Relaxed structures: Cmce BaSiN2(010) on F-43m BP(110)

1 cell of BaSiN2(010) on 3 of BP(110), with [100] along [1-1-2]; the film is strained by +3.5% and −1.0% in the plane and −1.3% along its normal. The learned potential PET-MAD placed the film on the substrate, for up to three pairs of terminations. DFT then relaxed up to 6 Å on each side of the interface, with the rest of the substrate held and the rest of the film rigid, and the same atoms of each slab alone.

The interface (42 B, 16 Ba, 32 N, 42 P and 16 Si atoms), relaxed in r2SCAN+rVV10:
148
Lattice="3.201 4.527 0 -6.4021 4.527 0 0 0 57.6" pbc="T T F"
P 0 1.087 6.548
P -3.201 5.614 6.548
P 0 5.614 6.548
B -1.599 2.029 7.019
B -4.801 6.556 7.019
B -1.599 6.556 7.019
B 0 0.004 8.267
P -4.801 3.427 8.289
P -1.6 3.427 8.289
P 1.601 3.427 8.289
B -3.201 4.531 8.267
B 0 4.531 8.267
P 0.001 1.128 9.887
B -1.599 2.262 9.9
P -3.2 5.655 9.887
P 0.001 5.655 9.887
B -4.801 6.789 9.9
B -1.6 6.789 9.9
B 0 0 11.493
P -4.802 3.395 11.493
P -1.601 3.395 11.493
P 1.601 3.395 11.493
B -3.201 4.527 11.493
B 0 4.527 11.493
P 0 1.132 13.094
B -1.6 2.264 13.094
B 1.6 2.263 13.094
P -3.201 5.659 13.094
P 0 5.659 13.094
B -1.601 6.79 13.094
B 0 0 14.694
P -4.802 3.395 14.694
P -1.601 3.395 14.694
P 1.601 3.395 14.694
B -3.201 4.527 14.694
B 0 4.527 14.694
P 0 1.132 16.295
B -1.6 2.264 16.295
B 1.6 2.263 16.295
P -3.201 5.659 16.295
P 0 5.659 16.295
B -1.601 6.79 16.295
B 0 0 17.895
P -4.802 3.395 17.895
P -1.601 3.395 17.895
P 1.601 3.395 17.895
B -3.201 4.527 17.895
B 0 4.527 17.895
P 0 1.132 19.496
B -1.6 2.264 19.496
B 1.6 2.263 19.496
P -3.201 5.659 19.496
P 0 5.659 19.496
B -1.601 6.79 19.496
B 0 0 21.096
P -4.802 3.395 21.096
P -1.601 3.395 21.096
P 1.601 3.395 21.096
B -3.201 4.527 21.096
B 0 4.527 21.096
P 0.002 1.134 22.696
B -1.599 2.264 22.7
P -3.2 5.66 22.696
P 0.002 5.66 22.696
B -4.8 6.791 22.699
B -1.599 6.791 22.7
P -1.598 3.391 24.312
P 1.603 3.389 24.312
B -3.199 4.519 24.288
B 0.004 4.52 24.291
P -1.598 7.915 24.313
B -3.198 9.046 24.289
P -0.001 1.14 25.909
B -1.599 2.257 25.913
P -3.202 5.66 25.911
P 0.002 5.665 25.911
B -4.8 6.779 25.912
B -1.601 6.777 25.915
B -3.213 4.262 27.193
B -0.006 4.268 27.191
B -3.208 8.791 27.178
P -1.606 3.339 27.647
P 1.595 3.328 27.65
P -1.611 7.857 27.648
Ba -0.924 1.56 30.462
Ba -3.092 6.488 30.462
N 0.895 3.651 31.265
N -4.922 4.362 31.256
N -2.01 4.014 31.491
N -0.398 6.272 31.494
Si -3.558 3.408 31.861
Si -0.459 4.612 31.868
Si 1.307 3.354 32.947
Si -5.335 4.655 32.942
N 1.182 1.741 33.507
N 2.791 3.999 33.509
N -3.972 3.697 33.585
N -0.052 4.318 33.594
Ba -1.681 2.069 34.19
Ba -2.347 5.939 34.187
Ba 0.827 3.682 36.173
Ba -4.856 4.321 36.172
N -0.74 1.405 36.832
N -3.29 6.597 36.83
N -2.007 4.005 36.94
N -0.414 6.275 36.944
Si -2.105 2.373 37.458
Si -1.92 5.638 37.455
Si -0.32 1.109 38.534
Si -3.708 6.899 38.533
N 1.188 1.741 39.048
N 2.787 4.003 39.048
N -1.686 2.077 39.159
N -2.341 5.932 39.157
Ba -3.975 3.681 39.817
Ba -0.055 4.329 39.815
Ba -0.774 1.419 41.787
Ba -3.256 6.584 41.786
N 0.86 3.669 42.446
N -4.891 4.333 42.444
N -2.015 4.012 42.558
N -0.406 6.269 42.553
Si -3.521 3.374 43.069
Si -0.504 4.637 43.071
Si 1.281 3.372 44.148
Si -5.308 4.636 44.147
N 1.186 1.74 44.662
N 2.789 4.004 44.662
N -3.941 3.668 44.77
N -0.085 4.34 44.773
Ba -1.656 2.065 45.429
Ba -2.374 5.944 45.431
Ba 0.838 3.687 47.397
Ba -4.867 4.317 47.394
N -0.755 1.416 48.058
N -2.008 4.005 48.142
N -3.274 6.59 48.058
N -0.415 6.274 48.151
Si -2.117 2.384 48.678
Si -1.907 5.627 48.677
Si -0.35 1.132 49.772
Si -3.677 6.876 49.773
N 1.186 1.743 50.222
N 2.791 4.003 50.218
N -1.718 2.099 50.383
N -2.313 5.904 50.382
Ba -4.141 3.805 51.025
Ba 0.117 4.198 51.029

The strained slab of Cmce BaSiN2(010) alone (16 Ba, 32 N and 16 Si atoms), relaxed in r2SCAN+rVV10:
64
Lattice="3.201 4.527 0 -6.4021 4.527 0 0 0 33.6" pbc="T T F"
Ba -0.914 1.521 6.652
Ba -3.101 6.463 6.652
N 0.892 3.636 7.214
N -4.909 4.345 7.214
N -2.009 3.994 7.39
N -0.405 6.255 7.391
Si -3.542 3.38 7.828
Si -0.473 4.604 7.828
Si 1.293 3.352 8.922
Si -5.312 4.628 8.922
N 1.189 1.726 9.446
N 2.793 3.987 9.444
N -3.951 3.667 9.544
N -0.067 4.314 9.544
Ba -1.659 2.041 10.226
Ba -2.362 5.937 10.225
Ba 0.83 3.667 12.174
Ba -4.853 4.305 12.173
N -0.737 1.39 12.833
N -3.287 6.581 12.831
N -2.003 3.99 12.94
N -0.411 6.26 12.945
Si -2.101 2.358 13.458
Si -1.917 5.622 13.456
Si -0.316 1.094 14.534
Si -3.704 6.884 14.534
N 1.192 1.725 15.049
N 2.79 3.988 15.049
N -1.682 2.061 15.16
N -2.337 5.916 15.158
Ba -3.971 3.666 15.818
Ba -0.052 4.313 15.816
Ba -0.77 1.404 17.788
Ba -3.252 6.569 17.787
N 0.864 3.653 18.447
N -4.888 4.318 18.445
N -2.011 3.996 18.558
N -0.403 6.253 18.554
Si -3.517 3.359 19.069
Si -0.501 4.622 19.072
Si 1.284 3.357 20.148
Si -5.305 4.62 20.147
N 1.19 1.725 20.663
N 2.792 3.989 20.663
N -3.937 3.653 20.771
N -0.082 4.325 20.774
Ba -1.652 2.05 21.43
Ba -2.371 5.929 21.432
Ba 0.842 3.672 23.397
Ba -4.864 4.302 23.395
N -0.752 1.4 24.059
N -2.004 3.99 24.143
N -3.271 6.574 24.059
N -0.411 6.259 24.151
Si -2.114 2.368 24.678
Si -1.904 5.612 24.678
Si -0.347 1.116 25.772
Si -3.673 6.861 25.774
N 1.19 1.728 26.223
N 2.795 3.988 26.218
N -1.714 2.084 26.383
N -2.309 5.889 26.383
Ba -4.138 3.79 27.025
Ba 0.121 4.183 27.03
